Relaxed crystal structures

Ca3Al2O6 (R3), relaxed in r2SCAN:
{"group": "R3", "cell": {"a": 10.855, "c": 13.342}, "sites": [["Ca", "3a", 0, 0, 0], ["Ca", "3a", 0, 0, 0.229], ["Ca", "3a", 0, 0, 0.7555], ["Ca", "9b", 0.4586, -0.0162, 0.0121], ["Ca", "9b", 0.5025, -0.0222, 0.5071], ["Al", "9b", 0.1716, 0.8644, 0.5668], ["Al", "9b", 0.8285, 0.1421, 0.4355], ["O", "9b", 0.295, 0.0262, 0.5068], ["O", "9b", 0.7466, 0.9717, 0.486], ["O", "9b", 0.1394, 0.9172, 0.6826], ["O", "9b", 0.9005, 0.1277, 0.3201], ["O", "9b", 0.2523, 0.7626, 0.547], ["O", "9b", 0.6973, 0.1884, 0.4485]]}
